Relaxed structures: Fm-3m Ag(110) on F-43m BP(110)

4 cells of Ag(110) on 3 of BP(110), with [1-10] along [1-1-2]; the film is strained by −4.0% and −4.0% in the plane and +5.0% along its normal. The learned potential PET-MAD placed the film on the substrate, for up to three pairs of terminations. DFT then relaxed up to 6 Å on each side of the interface, with the rest of the substrate held and the rest of the film rigid, and the same atoms of each slab alone.

The interface (Ag32B42P42), relaxed in r2SCAN+rVV10:
116
Lattice="3.201 4.527 0 -6.4021 4.527 0 0 0 48" pbc="T T F"
P 0 1.087 7.257
P -3.201 5.614 7.257
P 0 5.614 7.257
B -1.599 2.029 7.728
B -4.801 6.556 7.728
B -1.599 6.556 7.728
B 0 0.004 8.976
P -4.801 3.427 8.998
P -1.6 3.427 8.998
P 1.601 3.427 8.998
B -3.201 4.531 8.976
B 0 4.531 8.976
P 0.001 1.128 10.596
B -1.599 2.262 10.609
P -3.2 5.655 10.596
P 0.001 5.655 10.596
B -4.801 6.789 10.609
B -1.6 6.789 10.609
B 0 0 12.202
P -4.802 3.395 12.202
P -1.601 3.395 12.202
P 1.601 3.395 12.202
B -3.201 4.527 12.202
B 0 4.527 12.202
P 0 1.132 13.803
B -1.6 2.264 13.803
B 1.6 2.263 13.803
P -3.201 5.659 13.803
P 0 5.659 13.803
B -1.601 6.79 13.803
B 0 0 15.403
P -4.802 3.395 15.403
P -1.601 3.395 15.403
P 1.601 3.395 15.403
B -3.201 4.527 15.403
B 0 4.527 15.403
P 0 1.132 17.004
B -1.6 2.264 17.004
B 1.6 2.263 17.004
P -3.201 5.659 17.004
P 0 5.659 17.004
B -1.601 6.79 17.004
B 0 0 18.604
P -4.802 3.395 18.604
P -1.601 3.395 18.604
P 1.601 3.395 18.604
B -3.201 4.527 18.604
B 0 4.527 18.604
P 0 1.132 20.205
B -1.6 2.264 20.205
B 1.6 2.263 20.205
P -3.201 5.659 20.205
P 0 5.659 20.205
B -1.601 6.79 20.205
B 0 0 21.805
P -4.802 3.395 21.805
P -1.601 3.395 21.805
P 1.601 3.395 21.805
B -3.201 4.527 21.805
B 0 4.527 21.805
P -0.001 1.13 23.415
B -1.6 2.262 23.406
P -3.199 5.659 23.409
P -0.001 5.66 23.405
B -4.801 6.787 23.405
B -1.6 6.79 23.398
P -1.595 3.387 25.019
P 1.597 3.393 25.007
B -3.201 4.517 25.01
B 0.001 4.518 24.998
P -1.603 7.922 24.996
B -3.201 9.045 25.016
B -1.589 2.209 26.598
B 1.584 2.256 26.598
P -3.21 5.694 26.617
P -0.004 5.67 26.595
B -1.596 6.774 26.56
P 0.012 1.099 26.653
B -3.201 4.358 27.965
B -0.024 4.517 28.117
P -1.575 3.406 28.173
P 1.552 3.418 28.199
P -1.577 7.841 28.219
B -3.17 8.955 28.19
Ag 0.915 1.598 29.928
Ag -0.718 6.086 29.893
Ag -2.517 3.993 30.347
Ag 2.407 4.032 30.424
Ag -1.631 1.74 31.712
Ag -0.043 3.996 31.692
Ag -3.195 6.238 31.74
Ag -4.819 3.981 31.779
Ag 0.76 1.74 33.215
Ag -0.807 6.242 33.247
Ag -2.414 3.974 33.27
Ag 2.373 3.979 33.28
Ag -1.617 1.718 34.777
Ag -4.823 3.984 34.768
Ag -0.022 3.98 34.768
Ag -3.225 6.239 34.762
Ag 0.78 1.716 36.289
Ag -2.421 3.98 36.289
Ag 2.38 3.98 36.289
Ag -0.821 6.243 36.289
Ag -1.62 1.72 37.794
Ag -4.821 3.984 37.794
Ag -0.019 3.984 37.794
Ag -3.22 6.247 37.794
Ag 0.778 1.718 39.34
Ag -2.423 3.982 39.34
Ag 2.378 3.982 39.34
Ag -0.823 6.245 39.34
Ag -1.624 1.719 40.785
Ag -4.825 3.982 40.785
Ag -0.024 3.982 40.785
Ag -3.225 6.246 40.785

The strained slab of Fm-3m Ag(110) alone (Ag32), relaxed in r2SCAN+rVV10:
32
Lattice="3.201 4.527 0 -6.4021 4.527 0 0 0 24" pbc="T T F"
Ag 0.786 1.706 6.744
Ag -2.415 3.97 6.744
Ag 2.386 3.97 6.744
Ag -0.815 6.233 6.744
Ag -1.614 1.705 8.19
Ag -4.815 3.969 8.19
Ag -0.014 3.969 8.19
Ag -3.215 6.232 8.19
Ag 0.788 1.704 9.736
Ag -2.413 3.968 9.736
Ag 2.388 3.968 9.736
Ag -0.813 6.231 9.736
Ag -1.613 1.703 11.24
Ag -4.814 3.966 11.24
Ag -0.012 3.966 11.24
Ag -3.213 6.229 11.24
Ag 0.787 1.701 12.76
Ag -2.414 3.964 12.76
Ag 2.388 3.964 12.76
Ag -0.813 6.228 12.76
Ag -1.612 1.705 14.264
Ag -4.813 3.969 14.264
Ag -0.012 3.969 14.264
Ag -3.213 6.232 14.264
Ag 0.785 1.703 15.811
Ag -2.416 3.966 15.811
Ag 2.386 3.966 15.811
Ag -0.815 6.23 15.811
Ag -1.617 1.704 17.256
Ag -4.818 3.967 17.256
Ag -0.016 3.967 17.256
Ag -3.217 6.231 17.256
